Relaxed structures: Cm InGa3N4(010) [wurtzite (11-20)] on I-4 Cu2ZnSnS4(100)

1 cell of InGa3N4(010) on 1 of Cu2ZnSnS4(100), with [001] along [010]; the film is strained by +1.0% and −5.0% in the plane and +2.0% along its normal. The learned potential PET-MAD placed the film on the substrate, for up to three pairs of terminations. DFT then relaxed up to 6 Å on each side of the interface, with the rest of the substrate held and the rest of the film rigid, and the same atoms of each slab alone.

The interface (18 Cu, 42 Ga, 14 In, 56 N, 36 S, 9 Sn and 9 Zn atoms), relaxed in r2SCAN+rVV10:
184
Lattice="5.3958 0 0 0 10.7689 0 0 0 60.48" pbc="T T F"
S 1.843 4.797 6.711
S 3.369 6.274 6.814
Sn 2.123 8.341 7.925
Zn 5.387 5.524 8.1
Cu 2.264 3.329 8.3
Cu 0.347 10.395 8.69
S 1.499 1.409 9.233
S 4.068 4.079 9.386
S 4.008 9.297 9.398
S 1.252 6.74 9.609
Cu 2.706 5.37 10.704
Zn 2.773 10.751 10.697
Sn 0.036 2.68 10.788
Cu 5.345 8.118 10.851
S 4.066 6.667 12.055
S 1.294 9.521 12.066
S 4.011 1.289 12.181
S 1.458 4.083 12.164
Cu 0 0 13.461
Cu 2.698 2.692 13.461
Zn 0 5.385 13.461
Sn 2.698 8.077 13.461
S 1.393 1.3 14.731
S 3.968 4.085 14.766
S 1.305 6.684 14.888
S 4.125 9.469 14.854
Zn 2.698 0 16.159
Sn 0 2.692 16.159
Cu 2.698 5.385 16.159
Cu 0 8.077 16.159
S 4.091 6.684 17.429
S 1.27 9.469 17.464
S 4.003 1.3 17.586
S 1.428 4.085 17.552
Cu 0 0 18.857
Cu 2.698 2.692 18.857
Zn 0 5.385 18.857
Sn 2.698 8.077 18.857
S 1.393 1.3 20.127
S 3.968 4.085 20.162
S 4.125 9.469 20.249
S 1.305 6.684 20.284
Zn 2.698 0 21.555
Sn 0 2.692 21.555
Cu 2.698 5.385 21.555
Cu 0 8.077 21.555
S 4.091 6.684 22.825
S 1.428 4.085 22.947
S 1.27 9.469 22.86
S 4.003 1.3 22.982
Cu 0 0 24.252
Cu 2.698 2.692 24.252
Zn 0 5.385 24.252
Sn 2.698 8.077 24.252
S 1.425 1.278 25.481
S 3.909 4.126 25.548
S 1.282 6.72 25.68
S 4.137 9.434 25.667
Sn 5.338 2.639 26.824
Cu 2.736 5.519 26.973
Zn 2.685 10.741 26.965
Cu 5.384 8.044 27.06
S 1.283 4.149 28.156
S 1.349 9.424 28.28
S 4.172 1.166 28.36
S 4.114 6.636 28.375
Cu 2.642 2.59 28.915
Zn 5.393 5.246 29.78
Sn 3.124 8.369 29.895
Cu 0.75 10.226 30.224
S 1.429 6.781 30.73
S 2.3 2.933 31.022
In 3.457 10.684 31.634
N 5.039 4.631 31.669
N 0.128 10.142 31.989
N 3.452 2.073 32.074
Ga 5.323 2.801 32.087
Ga 3.429 5.574 32.076
N 3.792 7.457 32.184
Ga 0.124 8.212 32.196
In 0.715 5.485 33.429
N 2.652 10.085 33.519
Ga 0.89 0.076 33.616
N 0.796 2.087 33.691
Ga 2.627 2.823 33.75
N 2.706 4.771 33.678
Ga 2.775 8.15 33.696
N 0.952 7.579 33.795
N 5.3 4.704 35.23
In 3.535 0.098 35.251
N 3.509 2.224 35.344
Ga 5.354 2.778 35.345
Ga 3.552 5.489 35.305
Ga 0.019 8.235 35.339
N 0.13 10.19 35.292
N 3.604 7.484 35.355
Ga 0.88 0.09 36.965
N 0.864 2.091 36.964
Ga 2.685 2.862 36.964
N 2.808 4.814 36.965
In 0.832 5.52 36.965
N 0.823 7.643 36.964
Ga 2.69 8.136 36.964
N 2.612 10.063 36.965
In 3.53 0.136 38.629
N 3.521 2.259 38.628
Ga 5.388 2.751 38.628
N 5.31 4.679 38.629
Ga 3.578 5.475 38.629
N 3.562 7.476 38.628
Ga 5.383 8.246 38.628
N 0.11 10.198 38.629
Ga 0.88 0.09 40.292
N 0.864 2.091 40.292
Ga 2.685 2.862 40.292
N 2.808 4.814 40.292
In 0.832 5.52 40.293
N 0.823 7.643 40.292
Ga 2.69 8.136 40.292
N 2.612 10.063 40.293
In 3.53 0.136 41.957
N 3.521 2.259 41.956
Ga 5.388 2.751 41.956
N 5.31 4.679 41.957
Ga 3.578 5.475 41.956
N 3.562 7.476 41.956
Ga 5.383 8.246 41.956
N 0.11 10.198 41.956
Ga 0.88 0.09 43.62
N 0.864 2.091 43.62
Ga 2.685 2.862 43.62
N 2.808 4.814 43.62
In 0.832 5.52 43.621
N 0.823 7.643 43.62
Ga 2.69 8.136 43.619
N 2.612 10.063 43.621
In 3.53 0.136 45.285
N 3.521 2.259 45.284
Ga 5.388 2.751 45.283
N 5.31 4.679 45.285
Ga 3.578 5.475 45.284
N 3.562 7.476 45.284
Ga 5.383 8.246 45.284
N 0.11 10.198 45.284
Ga 0.88 0.09 46.948
N 0.864 2.091 46.947
Ga 2.685 2.862 46.947
N 2.808 4.814 46.948
In 0.832 5.52 46.949
N 0.823 7.643 46.948
Ga 2.69 8.136 46.947
N 2.612 10.063 46.949
In 3.53 0.136 48.613
N 3.521 2.259 48.612
Ga 5.388 2.751 48.611
N 5.31 4.679 48.612
Ga 3.578 5.475 48.612
N 3.562 7.476 48.611
Ga 5.383 8.246 48.611
N 0.11 10.198 48.612
N 0.862 2.096 50.242
Ga 2.672 2.86 50.228
Ga 2.672 8.152 50.237
Ga 0.896 0.09 50.257
N 2.809 4.811 50.282
In 0.818 5.509 50.307
N 0.811 7.633 50.256
N 2.644 10.082 50.322
N 3.545 2.227 51.858
Ga 5.375 2.76 51.908
N 3.526 7.474 51.92
Ga 5.347 8.2 51.937
N 0.132 10.152 51.92
N 5.303 4.692 52.028
Ga 3.549 5.456 51.992
In 3.581 0.117 52.055
Ga 2.505 2.948 53.286
Ga 2.472 8.313 53.329
Ga 1.086 0.191 53.375
N 0.893 2.029 53.447
N 2.808 4.733 53.64
N 0.768 7.62 53.572
In 0.914 5.586 53.651
N 2.673 10.091 53.795

The strained slab of Cm InGa3N4(010) [wurtzite (11-20)] alone (42 Ga, 14 In and 56 N atoms), relaxed in r2SCAN+rVV10:
112
Lattice="5.3958 0 0 0 10.7689 0 0 0 35.84" pbc="T T F"
N 5.347 4.719 6.91
In 3.58 0.211 7.033
N 3.451 2.247 7.144
N 0.079 10.136 7.084
Ga 3.761 5.59 7.328
N 3.576 7.431 7.261
Ga 5.15 2.944 7.383
Ga 5.186 8.351 7.426
Ga 0.831 0.088 8.721
In 0.867 5.512 8.651
N 2.585 10.091 8.671
N 0.811 2.099 8.792
Ga 2.629 2.822 8.775
N 2.809 4.773 8.788
Ga 2.657 8.161 8.796
N 0.831 7.618 8.851
In 3.495 0.133 10.397
N 5.326 4.706 10.386
Ga 3.577 5.481 10.449
N 0.089 10.203 10.43
N 3.489 2.254 10.458
Ga 5.348 2.777 10.47
N 3.54 7.49 10.468
Ga 5.352 8.252 10.479
Ga 0.86 0.099 12.096
N 0.845 2.1 12.096
Ga 2.665 2.87 12.096
N 2.788 4.822 12.097
In 0.812 5.529 12.097
N 0.804 7.652 12.096
Ga 2.671 8.144 12.096
N 2.593 10.072 12.097
In 3.51 0.145 13.761
N 3.501 2.267 13.76
Ga 5.368 2.76 13.76
N 5.29 4.687 13.761
Ga 3.558 5.483 13.76
N 3.542 7.484 13.76
Ga 5.363 8.255 13.76
N 0.09 10.207 13.76
Ga 0.86 0.099 15.424
N 0.845 2.1 15.424
Ga 2.665 2.87 15.424
N 2.788 4.822 15.424
In 0.812 5.529 15.425
N 0.804 7.652 15.424
Ga 2.671 8.144 15.424
N 2.593 10.072 15.425
In 3.51 0.145 17.089
N 3.501 2.267 17.088
Ga 5.368 2.76 17.087
N 5.29 4.687 17.089
Ga 3.558 5.483 17.088
N 3.542 7.484 17.088
Ga 5.363 8.255 17.088
N 0.09 10.207 17.088
Ga 0.86 0.099 18.752
N 0.845 2.1 18.752
Ga 2.665 2.87 18.752
N 2.788 4.822 18.752
In 0.812 5.529 18.753
N 0.804 7.652 18.752
Ga 2.671 8.144 18.751
N 2.593 10.072 18.753
In 3.51 0.145 20.417
N 3.501 2.267 20.416
Ga 5.368 2.76 20.415
N 5.29 4.687 20.417
Ga 3.558 5.483 20.416
N 3.542 7.484 20.416
Ga 5.363 8.255 20.415
N 0.09 10.207 20.416
Ga 0.86 0.099 22.08
N 0.845 2.1 22.079
Ga 2.665 2.87 22.079
N 2.788 4.822 22.08
In 0.812 5.529 22.081
N 0.804 7.652 22.079
Ga 2.671 8.144 22.079
N 2.593 10.072 22.081
In 3.51 0.145 23.744
N 3.501 2.267 23.743
Ga 5.368 2.76 23.743
N 5.29 4.687 23.744
Ga 3.558 5.483 23.744
N 3.542 7.484 23.743
Ga 5.363 8.255 23.743
N 0.09 10.207 23.744
Ga 0.877 0.099 25.389
N 0.842 2.105 25.373
Ga 2.652 2.869 25.359
N 2.789 4.82 25.414
In 0.798 5.518 25.438
N 0.791 7.642 25.388
Ga 2.652 8.161 25.369
N 2.624 10.091 25.454
N 3.525 2.236 26.989
Ga 5.355 2.768 27.04
Ga 3.529 5.465 27.124
N 3.506 7.483 27.052
Ga 5.327 8.208 27.069
N 0.112 10.161 27.052
In 3.562 0.126 27.186
N 5.283 4.7 27.16
Ga 2.485 2.957 28.418
Ga 1.066 0.199 28.506
Ga 2.452 8.322 28.461
N 0.874 2.038 28.578
N 0.749 7.629 28.704
N 2.788 4.741 28.771
In 0.894 5.594 28.783
N 2.653 10.1 28.927

The interface (18 Cu, 42 Ga, 14 In, 56 N, 36 S, 9 Sn and 9 Zn atoms), relaxed in r2SCAN+rVV10:
184
Lattice="5.3958 0 0 0 10.7689 0 0 0 60.48" pbc="T T F"
S 1.429 9.623 6.617
S 3.938 6.584 6.682
Sn 2.661 8.156 7.931
Cu 0.255 10.191 8.324
Zn 5.148 5.97 8.381
Cu 2.686 2.675 9.149
S 1.24 1.166 9.475
S 4.138 4.163 9.527
S 1.423 6.748 9.625
S 4.058 9.38 9.605
Cu 2.729 5.372 10.902
Cu 0.019 8.05 10.886
Zn 2.709 10.719 10.899
Sn 0.029 2.676 10.99
S 4.102 6.687 12.202
S 1.262 9.462 12.24
S 1.463 4.11 12.336
S 3.975 1.28 12.364
Cu 0 0 13.628
Cu 2.698 2.692 13.628
Zn 0 5.385 13.628
Sn 2.698 8.077 13.628
S 1.393 1.3 14.899
S 3.968 4.085 14.933
S 4.125 9.469 15.021
S 1.305 6.684 15.056
Zn 2.698 0 16.326
Sn 0 2.692 16.326
Cu 2.698 5.385 16.326
Cu 0 8.077 16.326
S 4.091 6.684 17.596
S 1.27 9.469 17.631
S 1.428 4.085 17.719
S 4.003 1.3 17.753
Cu 0 0 19.024
Cu 2.698 2.692 19.024
Zn 0 5.385 19.024
Sn 2.698 8.077 19.024
S 1.393 1.3 20.294
S 3.968 4.085 20.329
S 4.125 9.469 20.417
S 1.305 6.684 20.451
Zn 2.698 0 21.722
Sn 0 2.692 21.722
Cu 2.698 5.385 21.722
Cu 0 8.077 21.722
S 4.091 6.684 22.992
S 1.27 9.469 23.027
S 4.003 1.3 23.149
S 1.428 4.085 23.114
Cu 0 0 24.42
Cu 2.698 2.692 24.42
Zn 0 5.385 24.42
Sn 2.698 8.077 24.42
S 1.362 1.31 25.737
S 3.912 4.09 25.717
S 1.351 6.648 25.833
S 4.117 9.532 25.785
Cu 0.048 8.145 26.96
Sn 5.367 2.772 27.127
Zn 2.702 0.025 27.151
Cu 2.71 5.381 27.206
S 4.285 6.746 28.232
S 1.411 9.333 28.351
S 1.289 4.048 28.65
S 3.951 1.414 28.689
Cu 5.245 10.514 29.282
Sn 2.707 7.858 29.886
Zn 5.16 5.334 30.041
Cu 2.982 2.467 30.402
S 2.851 5.474 30.491
S 4.258 9.37 30.888
In 0.038 2.103 31.813
N 1.796 8.246 31.856
N 2.045 2.846 32.017
N 0.113 5.604 32.099
Ga 0.084 7.56 32.175
Ga 1.845 4.752 32.31
Ga 2.042 10.121 32.26
N 0.402 0.185 32.401
N 4.576 2.936 33.582
In 2.784 7.479 33.618
Ga 2.825 2.113 33.673
Ga 4.616 4.858 33.707
N 2.957 0.115 33.797
N 2.784 5.382 33.847
N 4.754 8.212 33.81
Ga 4.763 10.178 33.797
In 0.09 2.104 35.308
N 1.909 8.292 35.341
N 2.091 2.779 35.367
Ga 1.948 4.727 35.443
N 0.132 5.49 35.386
Ga 0.168 7.493 35.411
Ga 1.998 10.226 35.422
N 0.157 10.758 35.469
N 2.854 0.118 37.049
Ga 2.869 2.119 37.05
Ga 4.68 4.842 37.049
N 2.813 5.335 37.05
N 4.797 8.164 37.05
Ga 4.675 10.116 37.049
N 4.602 2.915 37.05
In 2.822 7.457 37.051
In 0.124 2.073 38.715
N 2.099 2.78 38.714
Ga 1.977 4.732 38.713
N 0.156 5.502 38.713
Ga 0.172 7.503 38.714
N 1.904 8.299 38.714
Ga 1.982 10.226 38.713
N 0.115 10.719 38.713
N 2.854 0.118 40.377
Ga 2.869 2.119 40.378
N 4.602 2.915 40.378
Ga 4.68 4.842 40.377
N 2.813 5.335 40.377
In 2.822 7.457 40.378
N 4.797 8.164 40.378
Ga 4.675 10.116 40.377
In 0.124 2.073 42.042
N 2.099 2.78 42.042
Ga 1.977 4.732 42.041
N 0.156 5.502 42.041
Ga 0.172 7.503 42.041
N 1.904 8.299 42.042
Ga 1.982 10.226 42.041
N 0.115 10.719 42.041
N 2.854 0.118 43.705
Ga 2.869 2.119 43.705
N 4.602 2.915 43.706
Ga 4.68 4.842 43.705
N 2.813 5.335 43.705
In 2.822 7.457 43.706
N 4.797 8.164 43.705
Ga 4.675 10.116 43.705
In 0.124 2.073 45.37
N 2.099 2.78 45.369
Ga 1.977 4.732 45.369
N 0.156 5.502 45.369
Ga 0.172 7.503 45.369
N 1.904 8.299 45.37
Ga 1.982 10.226 45.369
N 0.115 10.719 45.369
N 2.854 0.118 47.033
Ga 2.869 2.119 47.033
N 4.602 2.915 47.034
Ga 4.68 4.842 47.032
N 2.813 5.335 47.033
In 2.822 7.457 47.034
N 4.797 8.164 47.033
Ga 4.675 10.116 47.033
In 0.124 2.073 48.698
N 2.099 2.78 48.697
Ga 1.977 4.732 48.697
N 0.156 5.502 48.697
Ga 0.172 7.503 48.697
N 1.904 8.299 48.698
Ga 1.982 10.226 48.696
N 0.115 10.719 48.697
N 2.851 0.113 50.327
Ga 2.886 2.118 50.342
Ga 4.661 4.825 50.322
N 2.8 5.345 50.341
Ga 4.662 10.118 50.313
N 4.634 2.895 50.407
In 2.807 7.469 50.392
N 4.798 8.166 50.367
N 0.139 10.75 51.943
N 2.121 2.825 52.005
Ga 1.94 4.778 52.022
N 0.119 5.504 52.005
Ga 1.968 10.218 51.993
In 0.175 2.092 52.14
Ga 0.142 7.521 52.077
N 1.897 8.286 52.114
Ga 4.462 4.665 53.414
Ga 4.494 10.029 53.372
N 2.883 0.18 53.532
Ga 3.075 2.018 53.46
N 2.758 5.358 53.657
In 2.904 7.392 53.736
N 4.797 8.245 53.725
N 4.662 2.887 53.881
